Relaxed structures: C2/m Ga4GeO8(001) on F-43m InP(100)

4 cells of Ga4GeO8(001) on 4 of InP(100), with [010] along [001]; the film is strained by −2.1% and −3.4% in the plane and +2.2% along its normal. The learned potential PET-MAD placed the film on the substrate, for up to three pairs of terminations. DFT then relaxed up to 6 Å on each side of the interface, with the rest of the substrate held and the rest of the film rigid, and the same atoms of each slab alone.

The interface (48 Ga, 12 Ge, 32 In, 96 O and 32 P atoms), relaxed in r2SCAN+rVV10:
220
Lattice="4.162 4.162 0 -8.3241 8.3241 0 0 0 60.48" pbc="T T F"
In -0.001 0.005 7.009
In -4.163 4.167 7.009
P 0.001 2.387 7.216
P 0.001 5.946 7.214
P -4.161 6.549 7.216
P -4.161 10.108 7.214
In -2.08 6.242 8.769
In 2.078 6.243 8.77
In -6.242 10.404 8.769
In -2.084 10.405 8.77
P -2.088 4.161 10.257
P 2.088 4.16 10.258
P -6.25 8.323 10.257
P -2.074 8.322 10.258
In 0 0 11.721
In -4.162 4.162 11.721
In 0 4.162 11.721
In -4.162 8.324 11.721
P 0 2.081 13.192
P -4.162 6.243 13.192
P 0 6.243 13.192
P -4.162 10.405 13.192
In -2.081 2.081 14.664
In 2.081 2.081 14.664
In -6.243 6.243 14.664
In -2.081 6.243 14.664
P -2.081 4.162 16.135
P 2.081 4.162 16.135
P -6.243 8.324 16.135
P -2.081 8.324 16.135
In 0 0 17.607
In -4.162 4.162 17.607
In 0 4.162 17.607
In -4.162 8.324 17.607
P 0 2.081 19.078
P -4.162 6.243 19.078
P 0 6.243 19.078
P -4.162 10.405 19.078
In -2.081 2.081 20.55
In 2.081 2.081 20.55
In -6.243 6.243 20.55
In -2.081 6.243 20.55
P -2.081 4.162 22.021
P 2.081 4.162 22.021
P -6.243 8.324 22.021
P -2.081 8.324 22.021
In 0 0 23.493
In -4.162 4.162 23.493
In 0 4.162 23.493
In -4.162 8.324 23.493
P 0.018 6.234 24.944
P 0.011 2.087 24.965
P -4.217 6.265 24.99
P -4.105 10.385 25.014
In 2.101 2.114 26.447
In -2.087 6.216 26.388
In -2.076 2.097 26.459
In -2.068 10.382 26.624
P 2.425 4.162 27.933
P -2.358 4.207 27.979
P -1.711 8.193 28
P -6.49 8.432 28.165
In 0.039 4.168 28.331
In -4.076 8.274 28.584
O -2.049 2.137 30.342
O -3.241 9.548 30.304
O -4.86 7.207 30.41
O 0.063 4.201 30.51
Ga -6.179 8.327 31.056
Ga -2.04 8.46 31.146
O 0.803 1.374 31.167
O -4.374 4.484 31.226
O -2.23 6.608 31.183
O 2.894 3.47 31.285
Ga -1.003 1.122 31.369
Ga -3.05 3.195 31.363
Ga 1.122 3.129 31.528
Ga -0.98 5.297 31.502
Ga -3.975 6.224 31.621
Ga -4.159 10.496 31.56
O -6.96 7.21 32.37
O -5.089 9.191 32.403
O -1.926 4.115 32.515
O 0.245 6.178 32.507
O -2.492 8.844 33.137
O -1.383 1.536 33.255
O 0.681 3.595 33.303
O -4.472 6.684 33.354
Ge -6.292 6.41 33.945
Ge -4.231 8.502 33.941
Ge -1.089 3.287 33.994
Ge 1.018 5.376 33.991
O -6.029 8.209 34.547
O -3.965 10.331 34.498
O -2.881 3.01 34.573
O -0.801 5.096 34.561
O -5.776 5.884 35.648
O -3.688 7.997 35.65
O -0.548 2.761 35.666
O 1.542 4.836 35.66
Ga -3.479 3.582 36.163
Ga -1.398 5.663 36.163
Ga -6.601 8.785 36.163
Ga -4.52 10.866 36.163
O -0.038 0.139 36.346
O 2.043 2.22 36.346
O -3.159 5.342 36.346
O -1.078 7.423 36.346
Ga -1.314 1.451 36.828
Ga 0.766 3.532 36.828
Ga -4.436 6.654 36.828
Ga -2.355 8.735 36.828
O -2.642 2.778 37.623
O -0.56 4.859 37.623
O -5.763 7.981 37.623
O -3.682 10.062 37.623
O -0.103 2.322 38.194
O 1.978 4.403 38.194
O -5.305 5.444 38.194
O -3.224 7.525 38.194
Ga -1.43 3.647 38.99
Ga 0.651 5.728 38.99
Ga -6.632 6.769 38.99
Ga -4.551 8.85 38.99
O -2.714 4.952 39.473
O -0.633 7.033 39.473
O -7.916 8.073 39.473
O -5.835 10.155 39.473
Ga 0.727 1.509 39.655
Ga 2.808 3.59 39.655
Ga -4.476 4.63 39.655
Ga -2.395 6.711 39.655
O -2.127 2.264 40.114
O -0.047 4.345 40.114
O -5.249 7.467 40.114
O -3.168 9.548 40.114
O 0.185 2.019 41.342
O 2.266 4.101 41.342
O -5.018 5.141 41.342
O -2.937 7.222 41.342
Ge -1.669 1.789 41.838
Ge 0.412 3.87 41.838
Ge -4.791 6.992 41.838
Ge -2.71 9.072 41.838
O -1.44 3.637 42.334
O 0.641 5.718 42.334
O -6.643 6.759 42.334
O -4.562 8.84 42.334
O -1.193 1.334 43.562
O 0.888 3.415 43.562
O -4.314 6.536 43.562
O -2.233 8.617 43.562
Ga -1.975 4.159 44.019
Ga 0.106 6.24 44.019
Ga -7.177 7.28 44.019
Ga -5.096 9.361 44.019
O -3.736 3.837 44.202
O -1.655 5.918 44.202
O -6.857 9.04 44.202
O -4.776 11.121 44.202
Ga 0.19 2.028 44.684
Ga 2.271 4.109 44.684
Ga -5.013 5.149 44.684
Ga -2.932 7.23 44.684
O -1.137 3.355 45.479
O 0.944 5.436 45.479
O -6.339 6.476 45.479
O -4.258 8.557 45.479
O -0.679 0.817 46.05
O 1.402 2.898 46.05
O -3.801 6.02 46.05
O -1.72 8.101 46.05
Ga -2.006 2.143 46.846
Ga 0.075 4.224 46.846
Ga -5.128 7.345 46.846
Ga -3.047 9.426 46.846
O -3.29 3.447 47.329
O -1.209 5.528 47.329
O -6.412 8.65 47.329
O -4.331 10.731 47.329
Ga -2.971 5.207 47.511
Ga -0.89 7.288 47.511
Ga -8.174 8.328 47.511
Ga -6.093 10.409 47.511
O -0.623 2.841 47.97
O 1.458 4.921 47.97
O -5.825 5.962 47.97
O -3.744 8.043 47.97
O -0.417 0.556 49.127
O 1.664 2.637 49.127
O -3.538 5.759 49.127
O -1.457 7.84 49.127
Ge -0.132 2.352 49.699
Ge 1.949 4.433 49.699
Ge -5.335 5.473 49.699
Ge -3.254 7.554 49.699
O -1.901 2.038 50.445
O 0.18 4.12 50.445
O -5.022 7.241 50.445
O -2.941 9.322 50.445
O 0.711 1.507 51.156
O 2.792 3.588 51.156
O -4.491 4.628 51.156
O -2.41 6.71 51.156
Ga -0.223 0.36 52.24
Ga 1.858 2.441 52.24
Ga -3.344 5.563 52.24
Ga -1.263 7.644 52.24
Ga -2.289 2.427 52.33
Ga -0.208 4.508 52.33
Ga -5.411 7.63 52.33
Ga -3.33 9.711 52.33
O -2.036 4.254 52.591
O 0.045 6.335 52.591
O -7.238 7.376 52.591
O -5.157 9.457 52.591
O -1.238 1.369 53.303
O 0.843 3.45 53.303
O -4.359 6.571 53.303
O -2.278 8.652 53.303

The strained slab of C2/m Ga4GeO8(001) alone (48 Ga, 12 Ge and 96 O atoms), relaxed in r2SCAN+rVV10:
156
Lattice="4.162 4.162 0 -8.3241 8.3241 0 0 0 36" pbc="T T F"
O -2.053 2.197 6.532
O 0.027 4.278 6.533
O -5.175 7.4 6.532
O -3.094 9.481 6.532
O 0.84 1.39 7.236
O 2.921 3.471 7.236
O -4.363 4.511 7.236
O -2.282 6.592 7.236
Ga -0.988 1.137 7.487
Ga 1.093 3.218 7.487
Ga -4.11 6.34 7.487
Ga -2.029 8.421 7.487
Ga -3.06 3.208 7.606
Ga -0.979 5.289 7.606
Ga -6.182 8.411 7.606
Ga -4.101 10.492 7.606
O -1.912 4.14 8.696
O 0.169 6.221 8.696
O -7.114 7.261 8.696
O -5.033 9.343 8.696
O -1.371 1.52 9.366
O 0.711 3.602 9.367
O -4.491 6.723 9.367
O -2.412 8.804 9.366
Ge -1.04 3.27 10.131
Ge 1.041 5.351 10.131
Ge -6.243 6.392 10.131
Ge -4.162 8.473 10.131
O -2.828 2.976 10.738
O -0.747 5.056 10.738
O -5.95 8.177 10.738
O -3.868 10.259 10.738
O -0.484 2.72 11.808
O 1.597 4.801 11.808
O -5.686 5.842 11.808
O -3.605 7.922 11.808
Ga -3.426 3.554 12.332
Ga -1.345 5.635 12.332
Ga -6.547 8.757 12.332
Ga -4.466 10.838 12.332
O 0.016 0.111 12.515
O 2.097 2.192 12.515
O -3.106 5.314 12.515
O -1.025 7.395 12.515
Ga -1.261 1.423 12.997
Ga 0.82 3.504 12.997
Ga -4.382 6.626 12.997
Ga -2.301 8.707 12.997
O -2.588 2.75 13.791
O -0.507 4.831 13.791
O -5.709 7.953 13.791
O -3.628 10.034 13.791
O -0.049 2.294 14.363
O 2.032 4.375 14.363
O -5.251 5.416 14.363
O -3.17 7.497 14.363
Ga -1.376 3.619 15.159
Ga 0.705 5.7 15.159
Ga -6.579 6.741 15.159
Ga -4.497 8.822 15.159
O -2.66 4.924 15.642
O -0.579 7.005 15.642
O -7.862 8.046 15.642
O -5.781 10.127 15.642
Ga 0.781 1.481 15.824
Ga 2.862 3.562 15.824
Ga -4.422 4.602 15.824
Ga -2.341 6.683 15.824
O -2.074 2.236 16.283
O 0.007 4.317 16.283
O -5.195 7.439 16.283
O -3.114 9.52 16.283
O 0.238 1.992 17.511
O 2.319 4.073 17.511
O -4.964 5.113 17.511
O -2.883 7.194 17.511
Ge -1.615 1.761 18.006
Ge 0.466 3.842 18.006
Ge -4.737 6.964 18.006
Ge -2.656 9.044 18.006
O -1.386 3.609 18.503
O 0.695 5.69 18.503
O -6.589 6.731 18.503
O -4.508 8.812 18.503
O -1.139 1.306 19.73
O 0.942 3.387 19.73
O -4.261 6.508 19.73
O -2.179 8.589 19.73
Ga -1.921 4.131 20.188
Ga 0.16 6.212 20.188
Ga -7.124 7.252 20.188
Ga -5.043 9.333 20.188
O -3.682 3.809 20.371
O -1.601 5.89 20.371
O -6.804 9.012 20.371
O -4.723 11.093 20.371
Ga 0.244 2 20.853
Ga 2.325 4.081 20.853
Ga -4.959 5.121 20.853
Ga -2.878 7.202 20.853
O -1.083 3.327 21.648
O 0.998 5.407 21.648
O -6.286 6.448 21.648
O -4.205 8.529 21.648
O -0.625 0.789 22.219
O 1.456 2.87 22.219
O -3.747 5.992 22.219
O -1.666 8.073 22.219
Ga -1.952 2.115 23.015
Ga 0.129 4.196 23.015
Ga -5.074 7.317 23.015
Ga -2.993 9.398 23.015
O -3.236 3.419 23.498
O -1.155 5.5 23.498
O -6.358 8.622 23.498
O -4.277 10.703 23.498
Ga -2.917 5.179 23.68
Ga -0.836 7.26 23.68
Ga -8.12 8.3 23.68
Ga -6.039 10.381 23.68
O -0.569 2.813 24.139
O 1.512 4.894 24.139
O -5.772 5.934 24.139
O -3.691 8.015 24.139
O -0.363 0.528 25.296
O 1.718 2.609 25.296
O -3.485 5.731 25.296
O -1.404 7.812 25.296
Ge -0.078 2.324 25.867
Ge 2.003 4.405 25.867
Ge -5.281 5.445 25.867
Ge -3.2 7.526 25.867
O -1.847 2.01 26.614
O 0.234 4.092 26.614
O -4.968 7.213 26.614
O -2.887 9.294 26.614
O 0.765 1.479 27.325
O 2.846 3.56 27.325
O -4.437 4.601 27.325
O -2.356 6.682 27.325
Ga -0.169 0.332 28.409
Ga 1.912 2.413 28.409
Ga -3.29 5.535 28.409
Ga -1.21 7.616 28.409
Ga -2.236 2.399 28.499
Ga -0.155 4.48 28.499
Ga -5.357 7.602 28.499
Ga -3.276 9.683 28.499
O -1.982 4.226 28.76
O 0.099 6.307 28.76
O -7.184 7.348 28.76
O -5.103 9.429 28.76
O -1.184 1.341 29.472
O 0.897 3.422 29.472
O -4.306 6.543 29.472
O -2.225 8.624 29.472

The interface (48 Ga, 12 Ge, 32 In, 96 O and 32 P atoms), relaxed in r2SCAN+rVV10:
220
Lattice="4.162 4.162 0 -8.3241 8.3241 0 0 0 60.48" pbc="T T F"
P 0.004 6.188 6.686
P -4.158 10.35 6.686
In -1.606 6.25 8.508
In 1.603 6.253 8.519
In -5.768 10.412 8.508
In -2.56 10.415 8.519
P -2.086 4.17 9.92
P 2.081 4.167 9.917
P -6.248 8.332 9.92
P -2.081 8.329 9.917
In -0.003 0.025 11.415
In -0.002 4.137 11.411
In -4.165 4.187 11.415
In -4.164 8.3 11.411
P 0 2.081 12.88
P -4.162 6.243 12.88
P 0 6.243 12.88
P -4.162 10.405 12.88
In -2.081 2.081 14.351
In 2.081 2.081 14.351
In -6.243 6.243 14.351
In -2.081 6.243 14.351
P -2.081 4.162 15.823
P 2.081 4.162 15.823
P -6.243 8.324 15.823
P -2.081 8.324 15.823
In 0 0 17.294
In -4.162 4.162 17.294
In 0 4.162 17.294
In -4.162 8.324 17.294
P 0 2.081 18.766
P -4.162 6.243 18.766
P 0 6.243 18.766
P -4.162 10.405 18.766
In -2.081 2.081 20.237
In 2.081 2.081 20.237
In -6.243 6.243 20.237
In -2.081 6.243 20.237
P -2.081 4.162 21.709
P 2.081 4.162 21.709
P -6.243 8.324 21.709
P -2.081 8.324 21.709
In 0 0 23.18
In -4.162 4.162 23.18
In 0 4.162 23.18
In -4.162 8.324 23.18
P 0 2.081 24.652
P -4.162 6.243 24.652
P 0 6.243 24.652
P -4.162 10.405 24.652
In -2.124 6.26 26.09
In -2.064 10.258 26.116
In 2.05 2.234 26.151
In 2.127 6.12 26.15
P -6.131 8.316 27.349
P -1.96 4.156 27.474
P -2.175 8.222 27.697
P 1.973 4.207 27.832
In -8.13 8.32 28.808
In -3.996 4.077 28.873
In -4.375 8.368 29.157
In -0.475 4.555 29.532
P 0.318 2.21 29.902
P -4.914 6.05 29.992
O -0.288 6.904 30.624
O -2.168 4.617 30.872
O -7.682 7.726 30.861
O -5.059 9.428 30.922
Ga 1.988 2.427 31.487
Ga -3.422 5.884 31.712
Ga -1.334 8.1 31.735
Ga -0.407 0.821 31.777
O 0.38 4.406 31.752
Ga -6.582 6.941 32.117
Ga 0.648 6.137 32.186
O -1.724 2.118 32.307
Ga -1.265 3.865 32.329
O -2.642 9.264 32.269
Ga -4.361 8.797 32.53
O 2.9 3.555 32.683
O -2.067 6.672 32.725
O -4.82 7.081 32.659
O 0.996 1.502 32.81
O -4.035 4.43 32.763
O -7.21 7.474 33.879
O -1.809 4.37 34.032
O 0.195 6.403 33.999
O -5.033 9.576 34.037
Ge -3.681 4.078 34.528
Ge -1.619 6.189 34.51
Ge -6.884 9.285 34.493
Ge -4.831 11.408 34.455
O -0.429 0.768 34.964
O 1.661 2.841 34.986
O -3.482 5.941 34.986
O -1.409 8.05 34.978
O -3.258 3.639 36.224
O -1.2 5.753 36.235
O -6.408 8.841 36.203
O -4.336 10.956 36.206
Ga -0.938 1.285 36.663
Ga 1.143 3.366 36.663
Ga -4.06 6.488 36.663
Ga -1.979 8.569 36.663
O -0.619 3.045 36.847
O 1.462 5.126 36.847
O -5.821 6.167 36.847
O -3.74 8.248 36.847
Ga -1.895 4.357 37.329
Ga 0.186 6.438 37.329
Ga -7.098 7.478 37.329
Ga -5.017 9.559 37.329
O -0.101 0.481 38.123
O 1.98 2.562 38.123
O -3.222 5.684 38.123
O -1.141 7.765 38.123
O -2.764 3.147 38.694
O -0.683 5.228 38.694
O -5.886 8.349 38.694
O -3.805 10.43 38.694
Ga 1.111 1.351 39.49
Ga 3.192 3.432 39.49
Ga -4.091 4.472 39.49
Ga -2.01 6.553 39.49
O -0.173 2.655 39.973
O 1.908 4.736 39.973
O -5.375 5.777 39.973
O -3.294 7.858 39.973
Ga -1.935 2.334 40.155
Ga 0.146 4.415 40.155
Ga -5.056 7.536 40.155
Ga -2.975 9.617 40.155
O -2.708 5.17 40.614
O -0.627 7.251 40.614
O -7.911 8.291 40.614
O -5.83 10.372 40.614
O -2.477 2.844 41.842
O -0.396 4.925 41.842
O -5.598 8.047 41.842
O -3.517 10.128 41.842
Ge -2.25 4.695 42.338
Ge -0.169 6.776 42.338
Ge -7.452 7.816 42.338
Ge -5.371 9.897 42.338
O 1.101 1.341 42.834
O 3.182 3.422 42.834
O -4.102 4.462 42.834
O -2.021 6.543 42.834
O -1.773 4.239 44.062
O 0.308 6.321 44.062
O -6.976 7.361 44.062
O -4.895 9.442 44.062
Ga 0.566 1.862 44.519
Ga 2.647 3.943 44.519
Ga -4.636 4.983 44.519
Ga -2.555 7.064 44.519
O -1.195 1.54 44.703
O 0.886 3.621 44.703
O -4.316 6.743 44.703
O -2.236 8.824 44.703
Ga -2.472 2.852 45.185
Ga -0.39 4.933 45.185
Ga -5.593 8.055 45.185
Ga -3.512 10.136 45.185
O -3.799 4.179 45.979
O -1.717 6.26 45.979
O -6.92 9.382 45.979
O -4.839 11.463 45.979
O -1.26 3.723 46.55
O 0.821 5.804 46.55
O -6.462 6.845 46.55
O -4.381 8.926 46.55
Ga -2.587 5.048 47.346
Ga -0.506 7.13 47.346
Ga -7.789 8.17 47.346
Ga -5.708 10.251 47.346
O -0.749 1.151 47.829
O 1.332 3.232 47.829
O -3.871 6.353 47.829
O -1.79 8.434 47.829
Ga -0.43 2.91 48.012
Ga 1.651 4.991 48.012
Ga -5.633 6.031 48.012
Ga -3.552 8.113 48.012
O -3.284 3.665 48.47
O -1.203 5.746 48.47
O -6.406 8.868 48.47
O -4.325 10.949 48.47
O -0.998 3.462 49.627
O 1.083 5.543 49.627
O -6.2 6.584 49.627
O -4.119 8.665 49.627
Ge -2.794 3.176 50.199
Ge -0.713 5.257 50.199
Ge -5.915 8.379 50.199
Ge -3.834 10.46 50.199
O -2.481 4.944 50.946
O -0.4 7.025 50.946
O -7.684 8.066 50.946
O -5.603 10.147 50.946
O -1.95 2.332 51.656
O 0.131 4.413 51.656
O -5.072 7.534 51.656
O -2.991 9.615 51.656
Ga -0.803 3.266 52.74
Ga 1.278 5.347 52.74
Ga -6.006 6.388 52.74
Ga -3.925 8.469 52.74
Ga -2.87 5.333 52.83
Ga -0.789 7.414 52.83
Ga -8.072 8.454 52.83
Ga -5.991 10.535 52.83
O 0.505 1.957 53.091
O 2.586 4.039 53.091
O -4.697 5.079 53.091
O -2.616 7.16 53.091
O -1.818 4.274 53.804
O 0.263 6.356 53.804
O -7.021 7.396 53.804
O -4.94 9.477 53.804
